Relaxed structures: R-3m NaScO2(0001) on P-3m1 Rb2PtC2(10-10)

10 cells of NaScO2(0001) on 3 of Rb2PtC2(10-10), with [1-100] along [1-210]; the film is strained by −1.3% and −2.1% in the plane and +0.8% along its normal. The learned potential PET-MAD placed the film on the substrate, for up to three pairs of terminations. DFT then relaxed up to 6 Å on each side of the interface, with the rest of the substrate held and the rest of the film rigid, and the same atoms of each slab alone.

The interface (30 C, 40 Na, 80 O, 15 Pt, 30 Rb and 40 Sc atoms), relaxed in r2SCAN+rVV10:
235
Lattice="0 5.3518 0 -15.5716 0 0 0 0 57.6" pbc="T T F"
Rb -13.937 2.676 7.019
Rb -8.747 2.676 7.019
Rb -3.556 2.676 7.019
C -12.558 5.347 8.44
Pt -10.598 5.344 8.421
C -7.368 5.347 8.44
Pt -5.407 5.344 8.421
C -2.177 5.347 8.44
Pt -0.216 5.344 8.421
C -13.824 5.347 8.458
C -8.633 5.347 8.458
C -3.443 5.347 8.458
Rb -11.834 2.674 10.019
Rb -6.643 2.674 10.019
Rb -1.453 2.674 10.019
Rb -14.159 0.001 11.498
Rb -8.969 0.001 11.498
Rb -3.778 0.001 11.498
C -13.611 2.676 13.04
C -12.341 2.676 13.04
Pt -10.381 2.676 13.04
C -8.421 2.676 13.04
C -7.151 2.676 13.04
Pt -5.191 2.676 13.04
C -3.23 2.676 13.04
C -1.96 2.676 13.04
Pt 0 2.676 13.04
Rb -11.848 0 14.584
Rb -6.658 0 14.584
Rb -1.467 0 14.584
Rb -14.104 2.676 16.129
Rb -8.914 2.676 16.129
Rb -3.723 2.676 16.129
C -13.611 0 17.674
C -12.341 0 17.674
Pt -10.381 0 17.674
C -8.421 0 17.674
C -7.151 0 17.674
Pt -5.191 0 17.674
C -3.23 0 17.674
C -1.96 0 17.674
Pt 0 0 17.674
Rb -11.848 2.676 19.219
Rb -6.658 2.676 19.219
Rb -1.467 2.676 19.219
Rb -14.104 0 20.764
Rb -8.914 0 20.764
Rb -3.723 0 20.764
C -13.611 2.676 22.309
C -12.341 2.676 22.309
Pt -10.381 2.676 22.309
C -8.421 2.676 22.309
C -7.151 2.676 22.309
Pt -5.191 2.676 22.309
C -3.23 2.676 22.309
C -1.96 2.676 22.309
Pt 0 2.676 22.309
Rb -11.904 0.002 23.791
Rb -1.49 0.001 23.807
Rb -6.63 5.35 23.835
Rb -8.86 2.67 25.322
Rb -14.054 2.69 25.437
Rb -3.714 2.675 25.433
Pt -15.556 0.02 26.805
C -13.595 0.014 26.838
C -12.329 0.009 26.826
Pt -10.366 5.35 26.825
C -3.211 0.006 26.867
C -1.945 0.019 26.853
C -8.403 5.342 26.891
C -7.136 5.339 26.908
Pt -5.176 5.341 26.894
Rb -11.454 2.685 28.645
Rb -7.455 2.668 28.635
Rb -1.683 2.719 28.676
Na -12.783 0.001 29.402
Na -3.397 0.015 29.417
Na -9.475 0.014 29.454
Na -0.122 0.016 29.516
Na -6.304 5.347 29.486
O -11.095 0.909 30.805
O -7.939 0.911 30.827
O -1.743 0.913 30.838
O -9.515 3.611 30.832
O -14.195 0.904 30.89
O -4.855 0.905 30.898
O -12.64 3.633 30.897
O -6.41 3.628 30.924
O -3.28 3.636 30.905
O -0.196 3.629 30.918
Sc -9.523 1.835 31.929
Sc -12.649 1.83 31.958
Sc -6.394 1.831 31.987
Sc -3.297 1.837 31.953
Sc -0.179 1.839 31.971
Sc -14.199 4.484 32.031
Sc -11.086 4.49 31.989
Sc -7.961 4.487 32.017
Sc -4.841 4.484 32.033
Sc -1.742 4.494 32.034
O -12.621 0.045 33.111
O -9.528 0.05 33.081
O -6.422 0.044 33.128
O -3.294 0.052 33.128
O -0.179 0.051 33.128
O -14.188 2.698 33.111
O -11.068 2.701 33.073
O -7.984 2.699 33.091
O -4.85 2.7 33.117
O -1.739 2.699 33.109
Na -14.194 0.932 34.694
Na -11.077 0.934 34.679
Na -7.975 0.935 34.688
Na -4.848 0.932 34.696
Na -1.74 0.936 34.693
Na -12.632 3.601 34.696
Na -9.529 3.601 34.688
Na -6.412 3.602 34.704
Na -3.293 3.597 34.703
Na -0.183 3.6 34.704
O -12.638 1.822 36.274
O -9.524 1.822 36.274
O -6.41 1.822 36.274
O -3.295 1.822 36.274
O -0.181 1.822 36.274
O -14.196 4.497 36.274
O -11.081 4.497 36.274
O -7.967 4.497 36.274
O -4.853 4.497 36.274
O -1.738 4.497 36.274
Sc -12.638 0.036 37.4
Sc -9.524 0.036 37.4
Sc -6.41 0.036 37.4
Sc -3.295 0.036 37.4
Sc -0.181 0.036 37.4
Sc -14.196 2.712 37.4
Sc -11.081 2.712 37.4
Sc -7.967 2.712 37.4
Sc -4.853 2.712 37.4
Sc -1.738 2.712 37.4
O -14.196 0.927 38.526
O -11.081 0.927 38.526
O -7.967 0.927 38.526
O -4.853 0.927 38.526
O -1.738 0.927 38.526
O -12.638 3.603 38.526
O -9.524 3.603 38.526
O -6.41 3.603 38.526
O -3.295 3.603 38.526
O -0.181 3.603 38.526
Na -12.638 1.82 40.098
Na -9.524 1.82 40.098
Na -6.41 1.82 40.098
Na -3.295 1.82 40.098
Na -0.181 1.82 40.098
Na -14.196 4.496 40.098
Na -11.081 4.496 40.098
Na -7.967 4.496 40.098
Na -4.853 4.496 40.098
Na -1.738 4.496 40.098
O -12.638 0.038 41.669
O -9.524 0.038 41.669
O -6.41 0.038 41.669
O -3.295 0.038 41.669
O -0.181 0.038 41.669
O -14.196 2.714 41.669
O -11.081 2.714 41.669
O -7.967 2.714 41.669
O -4.853 2.714 41.669
O -1.738 2.714 41.669
Sc -14.196 0.928 42.795
Sc -11.081 0.928 42.795
Sc -7.967 0.928 42.795
Sc -4.853 0.928 42.795
Sc -1.738 0.928 42.795
Sc -12.638 3.604 42.795
Sc -9.524 3.604 42.795
Sc -6.41 3.604 42.795
Sc -3.295 3.604 42.795
Sc -0.181 3.604 42.795
O -12.638 1.819 43.921
O -9.524 1.819 43.921
O -6.41 1.819 43.921
O -3.295 1.819 43.921
O -0.181 1.819 43.921
O -14.196 4.495 43.921
O -11.081 4.495 43.921
O -7.967 4.495 43.921
O -4.853 4.495 43.921
O -1.738 4.495 43.921
Na -12.638 0.026 45.509
Na -9.523 0.026 45.509
Na -6.409 0.026 45.509
Na -3.295 0.026 45.509
Na -0.18 0.026 45.509
Na -14.195 2.719 45.498
Na -11.081 2.719 45.498
Na -7.967 2.719 45.498
Na -4.852 2.719 45.498
Na -1.738 2.719 45.498
O -14.195 0.906 47.039
O -11.081 0.906 47.039
O -7.967 0.906 47.039
O -4.852 0.906 47.039
O -1.738 0.906 47.039
O -12.637 3.625 47.065
O -9.523 3.625 47.065
O -6.408 3.625 47.065
O -3.294 3.625 47.065
O -0.179 3.625 47.065
Sc -12.638 1.832 48.123
Sc -9.524 1.832 48.123
Sc -6.41 1.832 48.123
Sc -3.295 1.832 48.123
Sc -0.181 1.832 48.123
Sc -14.196 4.473 48.24
Sc -11.081 4.473 48.24
Sc -7.967 4.473 48.24
Sc -4.853 4.473 48.24
Sc -1.738 4.473 48.24
O -14.194 2.675 49.229
O -11.08 2.675 49.229
O -7.966 2.675 49.229
O -4.851 2.675 49.229
O -1.737 2.675 49.229
O -12.636 0.075 49.318
O -9.521 0.075 49.318
O -6.407 0.075 49.318
O -3.293 0.075 49.318
O -0.178 0.075 49.318
Na -14.191 0.983 50.639
Na -11.076 0.983 50.639
Na -7.962 0.983 50.639
Na -4.848 0.983 50.639
Na -1.733 0.983 50.639

The strained slab of R-3m NaScO2(0001) alone (40 Na, 80 O and 40 Sc atoms), relaxed in r2SCAN+rVV10:
160
Lattice="0 5.3518 0 -15.5716 0 0 0 0 34.56" pbc="T T F"
Na -12.646 5.335 6.745
Na -9.531 5.334 6.745
Na -6.417 5.334 6.745
Na -3.303 5.335 6.745
Na -0.189 5.335 6.745
O -14.203 0.891 8.012
O -11.089 0.891 8.012
O -7.974 0.891 8.012
O -4.86 0.891 8.012
O -1.746 0.891 8.012
O -12.646 3.645 8.111
O -9.531 3.645 8.111
O -6.417 3.645 8.111
O -3.303 3.645 8.111
O -0.189 3.645 8.111
Sc -12.646 1.849 9.107
Sc -9.531 1.849 9.107
Sc -6.417 1.849 9.107
Sc -3.303 1.849 9.107
Sc -0.189 1.849 9.107
Sc -14.203 4.487 9.233
Sc -11.089 4.487 9.233
Sc -7.974 4.487 9.233
Sc -4.86 4.487 9.233
Sc -1.746 4.487 9.233
O -12.646 0.063 10.307
O -9.531 0.063 10.307
O -6.417 0.063 10.307
O -3.303 0.063 10.307
O -0.188 0.063 10.307
O -14.203 2.689 10.276
O -11.089 2.689 10.276
O -7.974 2.689 10.276
O -4.86 2.689 10.276
O -1.746 2.689 10.276
Na -14.203 0.941 11.866
Na -11.088 0.941 11.866
Na -7.974 0.941 11.866
Na -4.86 0.941 11.866
Na -1.745 0.941 11.866
Na -12.646 3.595 11.881
Na -9.532 3.596 11.881
Na -6.417 3.596 11.881
Na -3.302 3.596 11.881
Na -0.188 3.596 11.881
O -12.645 1.822 13.456
O -9.531 1.822 13.456
O -6.417 1.822 13.456
O -3.302 1.822 13.456
O -0.188 1.822 13.456
O -14.202 4.498 13.456
O -11.088 4.498 13.456
O -7.974 4.498 13.456
O -4.859 4.498 13.456
O -1.745 4.498 13.456
Sc -12.645 0.037 14.583
Sc -9.531 0.037 14.583
Sc -6.417 0.037 14.583
Sc -3.302 0.037 14.583
Sc -0.188 0.037 14.583
Sc -14.202 2.713 14.583
Sc -11.088 2.713 14.583
Sc -7.974 2.713 14.583
Sc -4.859 2.713 14.583
Sc -1.745 2.713 14.583
O -14.202 0.928 15.709
O -11.088 0.928 15.709
O -7.974 0.928 15.709
O -4.859 0.928 15.709
O -1.745 0.928 15.709
O -12.645 3.604 15.709
O -9.531 3.604 15.709
O -6.417 3.604 15.709
O -3.302 3.604 15.709
O -0.188 3.604 15.709
Na -12.645 1.821 17.28
Na -9.531 1.821 17.28
Na -6.417 1.821 17.28
Na -3.302 1.821 17.28
Na -0.188 1.821 17.28
Na -14.202 4.497 17.28
Na -11.088 4.497 17.28
Na -7.974 4.497 17.28
Na -4.859 4.497 17.28
Na -1.745 4.497 17.28
O -12.645 0.038 18.851
O -9.531 0.038 18.851
O -6.417 0.038 18.851
O -3.302 0.038 18.851
O -0.188 0.038 18.851
O -14.202 2.714 18.851
O -11.088 2.714 18.851
O -7.974 2.714 18.851
O -4.859 2.714 18.851
O -1.745 2.714 18.851
Sc -14.202 0.929 19.977
Sc -11.088 0.929 19.977
Sc -7.974 0.929 19.977
Sc -4.859 0.929 19.977
Sc -1.745 0.929 19.977
Sc -12.645 3.605 19.977
Sc -9.531 3.605 19.977
Sc -6.417 3.605 19.977
Sc -3.302 3.605 19.977
Sc -0.188 3.605 19.977
O -12.645 1.82 21.104
O -9.531 1.82 21.104
O -6.417 1.82 21.104
O -3.302 1.82 21.104
O -0.188 1.82 21.104
O -14.202 4.496 21.104
O -11.088 4.496 21.104
O -7.974 4.496 21.104
O -4.859 4.496 21.104
O -1.745 4.496 21.104
Na -12.645 0.027 22.692
Na -9.53 0.027 22.692
Na -6.416 0.027 22.692
Na -3.302 0.027 22.692
Na -0.187 0.027 22.692
Na -14.202 2.719 22.68
Na -11.088 2.719 22.68
Na -7.974 2.719 22.68
Na -4.859 2.719 22.68
Na -1.745 2.719 22.68
O -14.202 0.906 24.222
O -11.088 0.906 24.222
O -7.974 0.906 24.222
O -4.859 0.906 24.222
O -1.745 0.906 24.222
O -12.644 3.625 24.247
O -9.529 3.625 24.247
O -6.415 3.625 24.247
O -3.301 3.625 24.247
O -0.186 3.625 24.247
Sc -12.645 1.833 25.305
Sc -9.531 1.833 25.305
Sc -6.417 1.833 25.305
Sc -3.302 1.833 25.305
Sc -0.188 1.833 25.305
Sc -14.203 4.473 25.422
Sc -11.088 4.473 25.422
Sc -7.974 4.473 25.422
Sc -4.86 4.473 25.422
Sc -1.745 4.473 25.422
O -14.201 2.675 26.411
O -11.087 2.675 26.411
O -7.973 2.675 26.411
O -4.858 2.675 26.411
O -1.744 2.675 26.411
O -12.643 0.075 26.5
O -9.528 0.075 26.5
O -6.414 0.075 26.5
O -3.3 0.075 26.5
O -0.185 0.075 26.5
Na -14.197 0.983 27.822
Na -11.083 0.983 27.822
Na -7.969 0.983 27.822
Na -4.854 0.983 27.822
Na -1.74 0.983 27.822
